Relaxed surfaces of YBiO4 (P4212)

Miller indices refer to the conventional cell with roughly a = 7.6 Å, c = 5.2 Å. A slab's termination, or an adsorbate's site, needn't be the most stable one. Unless it was free, the lattice is the bulk crystal's, which may come from another functional.

A (201) slab (16 Bi, 64 O and 16 Y atoms), relaxed in r2SCAN+rVV10 with the first 40 atoms held:
96
Lattice="7.6155 0 0 0 12.9102 0 0 0 26.81" pbc="T T F"
O 4.126 2.078 11.181
O 5.668 4.771 11.239
O 3.489 8.482 11.251
O 1.941 11.455 11.6
Bi 2.04 3.024 11.758
Y 0 6.086 11.805
Bi 1.768 9.479 11.758
Y 3.808 6.172 11.868
Y 0 12.627 11.868
Y 3.808 12.713 11.93
Bi 5.847 2.864 11.977
Bi 5.576 9.319 11.977
O 5.749 7.344 12.135
O 1.861 1.117 12.496
O 7.297 10.317 12.484
O 0.318 3.811 12.554
O 4.283 10.635 12.723
O 3.332 4.135 12.784
O 1.866 6.783 12.903
O 5.755 0.741 13.011
O 1.947 9.356 13.799
O 5.674 3.315 13.907
O 7.14 5.962 14.026
O 0.475 12.373 14.087
O 4.126 6.287 14.256
O 5.668 8.98 14.314
O 3.489 12.691 14.326
O 1.941 2.754 14.675
Bi 1.768 0.778 14.833
Bi 2.04 7.233 14.833
Y 0 3.926 14.942
Y 0 10.295 14.88
Y 3.808 10.381 14.942
Y 3.808 4.012 15.005
Bi 5.576 0.618 15.052
Bi 5.847 7.073 15.052
O 5.749 11.553 15.21
O 7.297 1.616 15.559
O 1.861 5.326 15.571
O 0.318 8.02 15.629
O 2.027 0.686 7.604
O 0.67 3.901 7.671
O 5.627 7.201 7.776
O 7.038 10.372 7.753
O 3.597 4.329 8.123
O 4.028 10.782 8.128
O 5.709 0.657 8.166
O 1.906 7.215 8.165
Y 0.059 1.892 8.642
Bi 1.776 5.216 8.68
Y 7.521 8.355 8.718
Bi 2.14 11.824 8.675
Y 3.868 1.953 8.773
O 5.816 3.267 8.767
Bi 5.494 5.317 8.764
Bi 5.878 11.615 8.826
Y 3.811 8.443 8.853
O 1.829 9.816 9.248
O 7.37 6.025 9.44
O 0.323 12.493 9.493
O 4.104 6.437 9.737
O 3.398 0.002 9.8
O 1.9 2.601 9.775
O 5.724 9.298 9.89
O 1.945 5.137 10.744
O 5.686 11.89 10.833
O 7.125 1.76 10.862
O 0.519 8.146 10.901
O 4.327 1.951 15.909
O 3.317 8.338 15.948
O 1.879 11.117 15.977
O 5.752 4.96 16.066
O 1.916 0.8 16.92
O 5.707 7.497 17.035
O 7.206 10.096 17.01
O 0.296 3.66 17.073
O 4.13 10.514 17.317
O 3.562 4.073 17.37
O 5.637 0.282 17.562
Y 0.003 1.654 17.957
Bi 1.686 4.78 18.046
O 2.008 6.83 18.043
Y 0.061 8.144 18.037
Bi 2.071 11.393 17.984
Y 3.713 1.743 18.092
Bi 5.584 4.881 18.13
Bi 5.947 11.184 18.135
Y 3.867 8.206 18.168
O 5.714 2.882 18.645
O 1.902 9.441 18.644
O 7.404 5.768 18.687
O 0.22 12.226 18.682
O 1.819 2.896 19.034
O 4.477 6.196 19.139
O 3.23 12.636 19.057
O 5.835 9.411 19.206

A (101) slab (12 Bi, 48 O and 12 Y atoms), relaxed in r2SCAN+rVV10:
72
Lattice="7.6155 0 0 0 9.2285 0 0 0 28.0508" pbc="T T F"
O 2.012 2.793 7.499
Bi 5.613 8.96 7.649
O 0.576 6.061 7.872
O 7.19 5.173 8.191
O 7.178 0.776 8.377
O 4.286 0.921 8.61
Y 0.28 2.859 8.589
O 4.044 5.37 8.633
Y 3.616 3.04 8.732
O 2.05 8.265 9.305
O 5.705 7.887 9.514
Bi 2.085 6.225 9.569
Bi 5.758 5.785 9.844
O 5.849 3.556 9.874
O 1.841 4.123 9.857
O 0.729 1.883 10.52
Y 0.103 8.944 10.538
O 0.258 6.491 10.637
Y 3.807 9.037 10.664
O 3.543 2.204 10.936
O 3.566 6.708 10.94
O 5.821 0.829 11.258
Bi 1.815 3.021 11.808
O 5.709 5.505 11.839
Bi 5.581 2.728 11.874
O 1.92 9.15 11.923
O 1.981 4.913 12.474
O 7.381 3.458 12.663
O 7.138 8.117 12.654
Y 0.035 5.92 12.944
O 4.254 3.701 13.052
Y 3.849 5.977 13.067
O 4.161 8.39 13.08
O 1.999 2.109 13.668
Bi 2.125 9.051 13.934
O 5.7 1.635 13.957
O 1.892 6.999 14.094
Bi 5.933 8.812 14.117
O 5.807 6.525 14.383
O 0.353 0.244 14.97
Y 0.041 2.657 14.984
O 0.447 4.933 14.999
Y 3.843 2.714 15.107
O 3.33 0.517 15.397
O 3.573 5.176 15.388
O 5.788 3.721 15.577
O 5.728 8.713 16.128
O 1.901 3.129 16.212
Bi 5.622 5.613 16.243
Bi 1.774 5.906 16.177
O 2.013 7.805 16.793
O 7.374 1.926 17.111
O 7.351 6.43 17.115
O 4.066 2.143 17.414
Y 7.614 8.826 17.386
O 4.537 6.751 17.531
Y 3.911 8.918 17.513
Bi 1.95 2.849 18.207
O 5.649 4.511 18.194
O 2.041 5.078 18.177
O 1.897 0.747 18.537
Bi 5.893 2.409 18.482
O 5.857 0.369 18.746
Y 7.424 5.594 19.319
O 0.236 3.264 19.418
O 0.478 7.713 19.44
Y 4.088 5.775 19.462
O 3.37 7.858 19.673
O 3.382 3.461 19.859
O 4.383 2.573 20.179
Bi 1.806 8.903 20.401
O 5.82 5.841 20.552

A (100) slab (8 Bi, 32 O and 8 Y atoms), relaxed in r2SCAN+rVV10 with the first 17 atoms held:
48
Lattice="5.2124 0 0 0 7.6155 0 0 0 29.2382" pbc="T T F"
Y 0 0 11.933
Y 0.106 3.808 11.933
O 1.502 1.861 12.252
O 4.108 5.674 12.409
Bi 2.606 5.847 13.701
O 3.711 0.318 13.794
O 4.108 3.332 13.799
O 1.502 4.126 13.88
O 1.104 7.14 13.875
Bi 2.606 2.04 13.973
O 1.104 1.866 15.265
O 3.711 5.668 15.422
Y 5.106 0 15.741
Y 0 3.808 15.741
O 3.711 1.947 16.059
O 1.104 5.749 16.216
Bi 2.606 5.576 17.509
O 0.469 1.885 7.264
O 3.727 5.678 7.892
Y 4.977 0.04 8.205
Y 5.031 3.748 8.216
O 1.019 5.724 8.347
O 3.582 1.912 8.378
Bi 2.553 5.627 9.715
O 1.092 0.465 9.916
O 1.31 3.448 9.897
O 3.899 4.14 10.136
O 3.696 7.326 10.12
Bi 2.597 1.83 10.178
O 4.114 1.924 11.51
O 1.466 5.746 11.511
O 1.073 0.463 17.626
O 1.518 3.533 17.64
O 4.156 4.313 17.725
Bi 2.601 1.758 17.836
O 3.713 7.308 17.762
O 4.244 1.957 19.002
O 1.507 5.843 19.282
Y 5.203 0.041 19.688
Y 0.174 3.775 19.659
O 1.612 1.824 19.893
O 4.192 5.56 20.152
Bi 2.515 5.979 21.189
O 4.347 2.69 21.321
O 3.61 0.151 21.364
O 1.696 4.164 21.544
O 1.029 7.243 21.707
Bi 2.466 1.948 21.837

A (100) slab (16 Bi, 64 O and 16 Y atoms), relaxed in r2SCAN+rVV10:
96
Lattice="7.6155 0 0 0 10.4248 0 0 0 30.531" pbc="T T F"
O 2.321 1.642 7.643
O 6.121 3.561 7.646
O 1.463 6.841 7.603
O 5.276 8.784 7.603
Y 3.789 0 7.664
Y 7.592 5.202 7.664
O 4.706 0.927 9.27
O 0.898 4.268 9.264
O 6.725 6.17 9.285
O 2.918 9.45 9.277
Bi 1.854 2.492 9.415
Bi 5.662 2.707 9.417
Bi 1.937 7.68 9.376
Bi 5.745 7.943 9.376
O 7.47 1.668 9.639
O 3.666 3.529 9.647
O 3.955 6.863 9.601
O 0.145 8.76 9.603
O 2.032 1.233 10.978
O 5.848 3.947 11.002
O 1.806 6.453 10.969
O 5.611 9.153 10.987
Y 0.006 0.004 11.303
Y 3.802 5.201 11.307
Y 7.608 5.253 11.409
Y 3.796 10.376 11.406
O 5.65 1.311 11.733
O 1.839 3.877 11.733
O 5.695 6.519 11.768
O 1.893 9.091 11.758
O 3.344 1.088 13.335
O 0.317 1.481 13.274
Bi 2.052 2.633 13.324
Bi 5.861 2.597 13.285
O 4.127 3.749 13.287
O 3.307 6.28 13.273
O 0.3 6.713 13.349
Bi 5.848 7.81 13.324
O 7.112 9.378 13.277
O 7.15 4.142 13.351
Bi 2.041 7.844 13.354
O 4.11 8.943 13.359
O 5.661 1.353 14.896
O 1.856 3.928 14.885
O 5.656 6.541 14.901
O 1.849 9.166 14.876
Y 7.614 0.07 15.24
Y 3.808 5.175 15.245
Y 0.002 5.283 15.291
Y 3.807 10.387 15.286
O 1.959 1.329 15.63
O 1.955 6.565 15.635
O 5.76 9.14 15.646
O 5.767 3.954 15.655
O 7.316 1.5 17.182
Bi 1.768 2.598 17.207
Bi 5.574 2.632 17.177
O 3.506 3.731 17.172
O 4.272 6.301 17.196
Bi 1.754 7.81 17.246
Bi 5.564 7.846 17.207
O 3.488 8.961 17.244
O 0.465 9.355 17.18
O 4.308 1.067 17.258
O 0.504 4.166 17.254
O 7.298 6.694 17.257
O 1.92 1.307 18.763
O 5.723 3.878 18.773
O 1.966 6.524 18.798
O 5.777 9.09 18.798
Y 0.007 0.041 19.122
Y 3.82 5.164 19.125
Y 7.61 5.216 19.228
Y 3.814 10.414 19.224
O 2.005 3.941 19.544
O 1.767 9.159 19.529
O 5.81 1.241 19.562
O 5.583 6.445 19.553
O 3.66 1.65 20.93
O 7.471 3.548 20.928
O 0.146 6.88 20.892
O 3.949 8.742 20.884
Bi 5.761 7.704 21.116
Bi 1.954 7.919 21.114
O 0.891 0.958 21.246
Bi 5.678 2.467 21.155
Bi 1.871 2.731 21.155
O 4.698 4.238 21.254
O 2.909 6.14 21.261
O 6.717 9.481 21.267
O 6.153 1.629 22.928
O 2.339 3.571 22.928
Y 3.827 5.213 22.867
O 5.294 6.854 22.888
O 1.494 8.774 22.885
Y 0.023 10.414 22.867

A (201) slab (24 Bi, 96 O and 24 Y atoms), relaxed in r2SCAN+rVV10 with the first 48 atoms held:
144
Lattice="7.6155 0 0 0 12.9102 0 0 0 32.9594" pbc="T T F"
O 1.947 9.356 13.799
O 5.674 3.315 13.907
O 7.14 5.962 14.026
O 0.475 12.373 14.087
O 4.126 6.287 14.256
O 5.668 8.98 14.314
O 3.489 12.691 14.326
O 1.941 2.754 14.675
Bi 1.768 0.778 14.833
Bi 2.04 7.233 14.833
Y 0 3.926 14.942
Y 0 10.295 14.88
Y 3.808 10.381 14.942
Y 3.808 4.012 15.005
Bi 5.576 0.618 15.052
Bi 5.847 7.073 15.052
O 5.749 11.553 15.21
O 7.297 1.616 15.559
O 1.861 5.326 15.571
O 0.318 8.02 15.629
O 4.283 1.933 15.798
O 3.332 8.344 15.859
O 1.866 10.992 15.977
O 5.755 4.95 16.085
O 1.947 0.655 16.874
O 5.674 7.524 16.982
O 7.14 10.171 17.101
O 0.475 3.672 17.161
O 4.126 10.496 17.331
O 5.668 0.279 17.388
O 3.489 3.99 17.4
O 1.941 6.963 17.75
Bi 1.768 4.987 17.907
Bi 2.04 11.442 17.907
Y 0 1.594 17.954
Y 3.808 1.68 18.017
Y 0 8.135 18.017
Bi 5.576 4.827 18.127
Y 3.808 8.221 18.08
Bi 5.847 11.282 18.127
O 5.749 2.851 18.284
O 7.297 5.825 18.634
O 1.861 9.535 18.646
O 0.318 12.229 18.704
O 4.283 6.142 18.873
O 3.332 12.553 18.934
O 1.866 2.291 19.052
O 5.755 9.159 19.16
O 2.025 0.662 7.583
O 0.69 3.87 7.594
O 6.98 10.348 7.641
O 5.603 7.164 7.702
O 5.701 0.647 8.109
O 3.585 4.325 8.097
O 1.902 7.17 8.08
O 4.026 10.785 8.112
Y 0.052 1.88 8.569
Bi 1.754 5.191 8.636
Y 7.523 8.342 8.604
Y 3.869 1.955 8.701
O 5.82 3.272 8.69
Bi 5.467 5.315 8.725
Bi 5.878 11.601 8.745
Bi 2.147 11.809 8.673
Y 3.776 8.429 8.758
O 1.791 9.78 9.011
O 7.367 5.998 9.383
O 0.291 12.478 9.431
O 1.884 2.602 9.702
O 4.102 6.45 9.726
O 3.416 0.025 9.772
O 5.736 9.253 9.775
O 1.943 5.118 10.717
O 7.106 1.741 10.794
O 0.531 8.108 10.784
O 5.685 11.777 10.791
O 4.15 2.142 11.073
O 3.464 8.55 11.111
O 5.649 4.793 11.17
O 1.959 11.398 11.389
Bi 2.072 3.022 11.674
Y 7.588 6.077 11.75
Bi 1.708 9.425 11.753
Bi 5.538 9.368 11.826
Y 0.004 12.617 11.782
Bi 5.89 2.893 11.941
Y 3.806 6.167 11.872
Y 3.846 12.703 11.897
O 5.755 7.375 12.109
O 1.866 1.094 12.436
O 7.332 10.264 12.441
O 0.308 3.779 12.522
O 4.272 10.64 12.734
O 3.315 4.143 12.795
O 1.839 6.869 12.848
O 5.778 0.744 12.956
O 1.97 4.862 20.004
O 5.647 11.647 20.112
O 7.123 1.462 20.165
O 0.464 7.876 20.225
O 4.116 1.826 20.437
O 5.674 4.511 20.523
O 3.524 8.252 20.519
O 1.947 11.14 20.85
Bi 2.082 2.712 21.018
Y 0.039 5.812 21.063
Bi 1.73 9.148 21.133
Y 7.614 12.349 21.087
Y 3.812 5.899 21.178
Bi 5.516 9.09 21.206
Y 3.78 12.439 21.209
Bi 5.879 2.583 21.285
O 5.767 7.117 21.57
O 1.841 0.812 21.789
O 7.272 9.965 21.848
O 0.342 3.464 21.886
O 5.75 0.487 22.242
O 3.299 3.864 22.166
O 1.877 6.738 22.169
O 4.339 10.407 22.175
O 7.224 5.58 23.187
O 1.928 9.263 23.185
O 0.295 12.066 23.234
O 5.692 3.003 23.257
O 4.099 6.037 23.528
O 3.559 12.517 23.576
O 5.598 8.736 23.948
Bi 1.659 0.29 24.235
Bi 2.07 6.914 24.214
Y 7.584 10.086 24.202
Bi 5.562 0.415 24.323
O 2.012 2.333 24.27
Y 0.061 3.651 24.258
Bi 5.955 6.707 24.287
Y 3.86 3.725 24.39
Y 3.716 10.174 24.355
O 0.218 7.73 24.847
O 7.393 1.281 24.863
O 1.894 4.959 24.851
O 5.71 11.345 24.879
O 3.172 8.167 25.318
O 1.796 11.351 25.257
O 4.498 1.735 25.365
O 5.833 4.944 25.376
